Relaxed structures: P6/mmm SrPd5(10-10) on Pm-3n Nb3Au(110)

5 cells of SrPd5(10-10) on 3 of Nb3Au(110), with [1-210] along [001]; the film is strained by +0.6% and −3.4% in the plane and +1.6% along its normal. The learned potential PET-MAD placed the film on the substrate, for up to three pairs of terminations. DFT then relaxed up to 6 Å on each side of the interface, with the rest of the substrate held and the rest of the film rigid, and the same atoms of each slab alone.

The strained slab of P6/mmm SrPd5(10-10) alone (75 Pd and 15 Sr atoms), relaxed in r2SCAN+rVV10:
90
Lattice="5.2034 0 0 0 22.076 0 0 0 25.6" pbc="T T F"
Pd 3.389 2.909 6.643
Pd 3.389 7.324 6.643
Pd 3.389 11.739 6.643
Pd 3.389 16.154 6.643
Pd 3.389 20.569 6.643
Pd 2.099 0.701 7.259
Pd 4.677 0.701 7.259
Pd 2.099 5.116 7.259
Pd 4.677 5.116 7.259
Pd 2.099 9.531 7.259
Pd 4.677 9.531 7.259
Pd 2.099 13.947 7.259
Pd 4.677 13.947 7.259
Pd 2.099 18.362 7.259
Pd 4.677 18.362 7.259
Pd 0.787 2.909 7.877
Pd 0.787 7.324 7.877
Pd 0.787 11.739 7.877
Pd 0.787 16.154 7.877
Pd 0.787 20.569 7.877
Pd 0.786 0.702 9.581
Sr 3.388 2.913 9.588
Pd 0.786 5.117 9.581
Sr 3.388 7.328 9.588
Pd 0.786 9.532 9.581
Sr 3.388 11.743 9.588
Pd 0.786 13.947 9.581
Sr 3.388 16.158 9.588
Pd 0.786 18.362 9.581
Sr 3.388 20.574 9.588
Pd 0.787 2.909 11.169
Pd 0.787 7.324 11.169
Pd 0.787 11.739 11.169
Pd 0.787 16.155 11.169
Pd 0.787 20.57 11.169
Pd 2.088 0.702 11.931
Pd 4.691 0.701 11.933
Pd 2.088 5.118 11.931
Pd 4.691 5.116 11.933
Pd 2.088 9.533 11.931
Pd 4.691 9.531 11.933
Pd 2.088 13.948 11.931
Pd 4.691 13.947 11.933
Pd 2.088 18.363 11.931
Pd 4.691 18.362 11.933
Pd 3.387 2.91 12.72
Pd 3.387 7.325 12.72
Pd 3.387 11.741 12.72
Pd 3.387 16.156 12.72
Pd 3.387 20.571 12.72
Pd 3.39 0.703 14.285
Sr 0.786 2.92 14.272
Pd 3.39 5.119 14.285
Sr 0.786 7.335 14.272
Pd 3.39 9.534 14.285
Sr 0.786 11.751 14.272
Pd 3.39 13.949 14.285
Sr 0.786 16.166 14.272
Pd 3.39 18.364 14.285
Sr 0.786 20.581 14.272
Pd 3.388 2.91 15.835
Pd 3.388 7.325 15.835
Pd 3.388 11.741 15.835
Pd 3.388 16.156 15.835
Pd 3.388 20.571 15.835
Pd 2.087 0.703 16.639
Pd 4.689 0.703 16.644
Pd 2.087 5.118 16.639
Pd 4.689 5.118 16.644
Pd 2.087 9.533 16.639
Pd 4.689 9.533 16.644
Pd 2.087 13.948 16.639
Pd 4.689 13.948 16.644
Pd 2.087 18.363 16.639
Pd 4.689 18.364 16.644
Pd 0.786 2.91 17.419
Pd 0.786 7.326 17.419
Pd 0.786 11.741 17.419
Pd 0.786 16.156 17.419
Pd 0.786 20.571 17.419
Sr 3.391 2.915 18.904
Sr 3.391 7.331 18.904
Sr 3.391 11.746 18.904
Sr 3.391 16.161 18.904
Sr 3.391 20.576 18.904
Pd 0.788 0.705 18.99
Pd 0.788 5.12 18.99
Pd 0.788 9.536 18.99
Pd 0.788 13.951 18.99
Pd 0.788 18.366 18.99

The interface (24 Au, 72 Nb, 75 Pd and 15 Sr atoms), relaxed in r2SCAN+rVV10:
186
Lattice="5.2034 0 0 0 22.076 0 0 0 40.96" pbc="T T F"
Au 5.2 7.283 6.665
Au 5.2 14.642 6.665
Au 5.2 22.001 6.665
Nb 0.008 4.441 7.506
Nb 2.602 6.588 7.465
Nb 0.008 11.8 7.506
Nb 2.602 13.947 7.465
Nb 0.008 19.159 7.506
Nb 2.602 21.305 7.465
Nb 1.298 1.841 8.434
Nb 3.903 1.847 8.432
Nb 1.298 9.199 8.434
Nb 3.903 9.205 8.432
Nb 1.298 16.558 8.434
Nb 3.903 16.564 8.432
Nb 2.602 4.619 9.049
Nb 2.602 11.978 9.049
Nb 2.602 19.337 9.049
Nb 5.202 6.332 9.227
Nb 5.202 13.69 9.227
Nb 5.202 21.049 9.227
Au 0 3.682 10.224
Au 2.601 7.32 10.213
Au 0 11.04 10.224
Au 2.601 14.678 10.213
Au 0 18.399 10.224
Au 2.601 22.037 10.213
Nb 2.599 2.794 11.031
Nb 2.599 10.152 11.031
Nb 2.599 17.511 11.031
Nb 5.202 0.894 11.064
Nb 5.202 8.252 11.064
Nb 5.202 15.611 11.064
Nb 1.301 5.519 12.008
Nb 3.902 5.519 12.008
Nb 1.301 12.878 12.008
Nb 3.902 12.878 12.008
Nb 1.301 20.236 12.008
Nb 3.902 20.236 12.008
Nb 2.602 0.92 12.928
Nb 0 2.76 12.928
Nb 2.602 8.278 12.928
Nb 0 10.118 12.928
Nb 2.602 15.637 12.928
Nb 0 17.477 12.928
Au 0 0 13.848
Au 2.602 3.679 13.848
Au 0 7.359 13.848
Au 2.602 11.038 13.848
Au 0 14.717 13.848
Au 2.602 18.397 13.848
Nb 0 4.599 14.768
Nb 2.602 6.439 14.768
Nb 0 11.958 14.768
Nb 2.602 13.797 14.768
Nb 0 19.317 14.768
Nb 2.602 21.156 14.768
Nb 1.288 9.207 15.646
Nb 3.891 9.191 15.65
Nb 1.298 1.846 15.705
Nb 3.901 1.851 15.7
Nb 1.312 16.556 15.672
Nb 3.903 16.553 15.668
Nb 5.178 6.495 16.64
Nb 2.604 11.913 16.603
Nb 0.018 13.752 16.639
Nb 2.597 19.333 16.637
Nb 2.59 4.652 16.665
Nb 5.2 21.193 16.67
Au 5.199 3.741 17.533
Au 2.568 7.432 17.526
Au 5.196 11.014 17.467
Au 2.62 14.639 17.511
Au 5.196 18.432 17.512
Au 2.603 22.042 17.615
Nb 0.025 15.645 18.334
Nb 2.603 17.361 18.338
Nb 5.2 1.008 18.422
Nb 2.599 2.69 18.42
Nb 5.168 8.338 18.409
Nb 2.587 10.116 18.455
Nb 3.877 5.653 19.348
Nb 1.244 5.68 19.383
Nb 1.348 12.748 19.381
Nb 3.931 12.787 19.378
Nb 1.291 20.227 19.456
Nb 3.917 20.23 19.481
Nb 0.016 17.427 20.132
Nb 0.012 2.89 20.228
Nb 0.007 10.202 20.229
Nb 2.656 15.431 20.262
Nb 2.52 8.347 20.389
Nb 2.595 0.878 20.506
Pd 0.08 14.6 20.802
Au 2.578 3.867 20.939
Pd 5.187 0.285 21.015
Au 2.624 18.144 21.007
Pd 5.082 7.522 21.073
Au 2.729 11.005 21.24
Pd 5.158 4.926 21.884
Pd 2.524 6.41 21.957
Pd 0.075 12.153 21.977
Pd 2.686 13.518 22.059
Pd 3.983 20.272 22.115
Pd 1.416 20.406 22.071
Pd 0.169 18.179 22.502
Pd 1.33 2.207 22.603
Pd 4 2.3 22.556
Pd 0.832 9.606 22.591
Pd 1.414 15.867 22.639
Pd 3.979 15.916 22.585
Pd 3.386 8.895 22.963
Pd 2.797 0.157 23.301
Pd 2.692 4.41 23.627
Pd 2.751 18.022 23.642
Pd 2.157 11.155 24.471
Pd 3.012 6.724 24.746
Pd 4.721 10.786 24.669
Sr 0.141 13.702 24.751
Sr 0.169 0.007 24.889
Sr 0.432 8.024 24.897
Pd 2.758 15.561 24.918
Pd 2.757 20.175 24.91
Pd 2.745 2.18 24.974
Sr 0.126 4.199 25.029
Sr 0.16 17.756 25.227
Pd 2.922 8.998 26.274
Pd 2.75 4.541 26.442
Pd 2.763 13.303 26.415
Pd 2.771 17.789 26.508
Pd 2.779 0.106 26.609
Pd 1.48 2.31 27.282
Pd 4.08 2.311 27.279
Pd 1.48 6.725 27.282
Pd 4.08 6.726 27.279
Pd 1.48 11.14 27.282
Pd 4.08 11.142 27.279
Pd 1.48 15.555 27.282
Pd 4.08 15.557 27.279
Pd 1.48 19.971 27.282
Pd 4.08 19.972 27.279
Pd 0.176 0.104 28.069
Pd 0.176 4.519 28.069
Pd 0.176 8.934 28.069
Pd 0.176 13.35 28.069
Pd 0.176 17.765 28.069
Sr 2.778 0.114 29.621
Pd 0.178 2.312 29.634
Sr 2.778 4.529 29.621
Pd 0.178 6.727 29.634
Sr 2.778 8.944 29.621
Pd 0.178 11.143 29.634
Sr 2.778 13.359 29.621
Pd 0.178 15.558 29.634
Sr 2.778 17.775 29.621
Pd 0.178 19.973 29.634
Pd 0.176 0.104 31.184
Pd 0.176 4.519 31.184
Pd 0.176 8.934 31.184
Pd 0.176 13.35 31.184
Pd 0.176 17.765 31.184
Pd 1.477 2.312 31.993
Pd 4.079 2.312 31.988
Pd 1.477 6.727 31.993
Pd 4.079 6.727 31.988
Pd 1.477 11.142 31.993
Pd 4.079 11.142 31.988
Pd 1.477 15.557 31.993
Pd 4.079 15.557 31.988
Pd 1.477 19.973 31.993
Pd 4.079 19.972 31.988
Pd 2.778 0.104 32.768
Pd 2.778 4.519 32.768
Pd 2.778 8.934 32.768
Pd 2.778 13.35 32.768
Pd 2.778 17.765 32.768
Sr 0.179 0.109 34.253
Pd 2.78 2.314 34.339
Sr 0.179 4.524 34.253
Pd 2.78 6.729 34.339
Sr 0.179 8.94 34.253
Pd 2.78 11.145 34.339
Sr 0.179 13.355 34.253
Pd 2.78 15.56 34.339
Sr 0.179 17.77 34.253
Pd 2.78 19.975 34.339

The interface (24 Au, 72 Nb, 75 Pd and 15 Sr atoms), relaxed in r2SCAN+rVV10:
186
Lattice="5.2034 0 0 0 22.076 0 0 0 40.32" pbc="T T F"
Nb 1.312 1.836 6.6
Nb 3.906 1.834 6.6
Nb 1.312 9.195 6.6
Nb 3.906 9.193 6.6
Nb 1.312 16.554 6.6
Nb 3.906 16.552 6.6
Nb 2.613 4.609 7.358
Nb 0.006 6.423 7.356
Nb 2.613 11.968 7.358
Nb 0.006 13.782 7.356
Nb 2.613 19.327 7.358
Nb 0.006 21.141 7.356
Au 0.01 3.734 8.095
Au 2.606 7.295 8.098
Au 0.01 11.092 8.095
Au 2.606 14.654 8.098
Au 0.01 18.451 8.095
Au 2.606 22.012 8.098
Nb 0.005 0.901 9.06
Nb 2.61 2.776 9.06
Nb 0.005 8.259 9.06
Nb 2.61 10.134 9.06
Nb 0.005 15.618 9.06
Nb 2.61 17.493 9.06
Nb 1.306 5.517 9.998
Nb 3.909 5.516 9.995
Nb 1.306 12.876 9.998
Nb 3.909 12.875 9.995
Nb 1.306 20.235 9.998
Nb 3.909 20.234 9.995
Nb 2.601 0.906 10.865
Nb 0.001 2.775 10.866
Nb 2.601 8.264 10.865
Nb 0.001 10.134 10.866
Nb 2.601 15.623 10.865
Nb 0.001 17.493 10.866
Au 0 0 11.821
Au 2.602 3.679 11.821
Au 0 7.359 11.821
Au 2.602 11.038 11.821
Au 0 14.717 11.821
Au 2.602 18.397 11.821
Nb 0 4.599 12.741
Nb 2.602 6.439 12.741
Nb 0 11.958 12.741
Nb 2.602 13.797 12.741
Nb 0 19.317 12.741
Nb 2.602 21.156 12.741
Nb 1.301 1.84 13.661
Nb 3.902 1.84 13.661
Nb 1.301 9.198 13.661
Nb 3.902 9.198 13.661
Nb 1.301 16.557 13.661
Nb 3.902 16.557 13.661
Nb 2.602 4.599 14.58
Nb 0 6.439 14.58
Nb 2.602 11.958 14.58
Nb 0 13.797 14.58
Nb 2.602 19.317 14.58
Nb 0 21.156 14.58
Au 5.19 11.016 15.483
Au 2.621 14.768 15.492
Au 0.016 18.407 15.473
Au 2.563 22.052 15.505
Au 0.008 3.705 15.581
Au 2.597 7.315 15.578
Nb 0.011 15.753 16.335
Nb 5.15 0.984 16.428
Nb 2.616 2.696 16.415
Nb 2.581 10.016 16.405
Nb 5.189 8.294 16.468
Nb 2.612 17.453 16.455
Nb 1.288 12.941 17.161
Nb 3.9 12.922 17.243
Nb 3.871 20.168 17.233
Nb 1.28 20.143 17.349
Nb 1.303 5.524 17.405
Nb 3.909 5.52 17.429
Nb 2.493 0.88 18.212
Nb 5.163 10.152 18.206
Nb 2.664 15.702 18.296
Nb 0.065 17.505 18.317
Nb 5.186 2.678 18.446
Nb 2.605 8.353 18.447
Au 0.101 14.717 18.911
Au 2.457 11.316 18.954
Au 5.068 21.791 19.042
Au 2.583 3.673 19.07
Au 0.041 7.318 19.209
Au 2.7 18.442 19.164
Nb 2.492 21.071 19.939
Nb 5.105 12.061 19.991
Nb 2.687 6.274 20.146
Nb 2.785 13.942 20.177
Nb 0.003 4.61 20.318
Nb 0.081 19.099 20.433
Pd 3.694 1.573 20.508
Pd 3.794 9.701 20.524
Pd 1.165 9.526 20.682
Pd 1.093 1.258 20.805
Pd 4.021 16.414 20.799
Pd 1.415 16.631 20.844
Pd 0.329 14.208 21.547
Pd 2.081 3.508 21.726
Pd 2.037 11.958 21.73
Pd 4.394 7.644 21.888
Pd 4.203 21.141 21.89
Pd 3.075 18.609 22.025
Pd 1.702 7.368 22.157
Pd 1.49 20.752 22.232
Pd 4.774 3.08 22.399
Pd 4.644 11.822 22.467
Pd 3.459 5.397 22.691
Pd 2.948 14.382 22.702
Pd 2.797 1.067 22.984
Pd 2.929 9.747 23.018
Pd 3.001 16.612 24.131
Sr 0.385 18.516 24.241
Pd 2.832 12.113 24.345
Pd 3.073 20.733 24.329
Sr 0.323 0.893 24.437
Pd 2.963 3.303 24.358
Sr 0.591 5.375 24.39
Pd 3.134 7.506 24.378
Sr 0.394 9.67 24.406
Sr 0.376 14.286 24.491
Pd 2.968 0.99 25.895
Pd 3.003 9.832 25.905
Pd 2.996 14.286 25.927
Pd 3.068 5.406 26.022
Pd 3.001 18.64 25.986
Pd 1.708 3.203 26.715
Pd 4.309 3.204 26.712
Pd 1.708 7.618 26.715
Pd 4.309 7.62 26.712
Pd 1.708 12.033 26.715
Pd 4.309 12.035 26.712
Pd 1.708 16.449 26.715
Pd 4.309 16.45 26.712
Pd 1.708 20.864 26.715
Pd 4.309 20.865 26.712
Pd 0.404 0.997 27.502
Pd 0.404 5.412 27.502
Pd 0.404 9.827 27.502
Pd 0.404 14.243 27.502
Pd 0.404 18.658 27.502
Sr 3.006 1.007 29.054
Pd 0.407 3.205 29.066
Sr 3.006 5.422 29.054
Pd 0.407 7.62 29.066
Sr 3.006 9.837 29.054
Pd 0.407 12.036 29.066
Sr 3.006 14.253 29.054
Pd 0.407 16.451 29.066
Sr 3.006 18.668 29.054
Pd 0.407 20.866 29.066
Pd 0.404 0.997 30.616
Pd 0.404 5.412 30.616
Pd 0.404 9.827 30.616
Pd 0.404 14.243 30.616
Pd 0.404 18.658 30.616
Pd 1.705 3.205 31.425
Pd 4.307 3.205 31.42
Pd 1.705 7.62 31.425
Pd 4.307 7.62 31.42
Pd 1.705 12.035 31.425
Pd 4.307 12.035 31.42
Pd 1.705 16.451 31.425
Pd 4.307 16.45 31.42
Pd 1.705 20.866 31.425
Pd 4.307 20.865 31.42
Pd 3.006 0.997 32.201
Pd 3.006 5.412 32.201
Pd 3.006 9.828 32.201
Pd 3.006 14.243 32.201
Pd 3.006 18.658 32.201
Sr 0.407 1.002 33.685
Sr 0.407 5.417 33.685
Sr 0.407 9.833 33.685
Sr 0.407 14.248 33.685
Sr 0.407 18.663 33.685
Pd 3.008 3.207 33.771
Pd 3.008 7.622 33.771
Pd 3.008 12.038 33.771
Pd 3.008 16.453 33.771
Pd 3.008 20.868 33.771
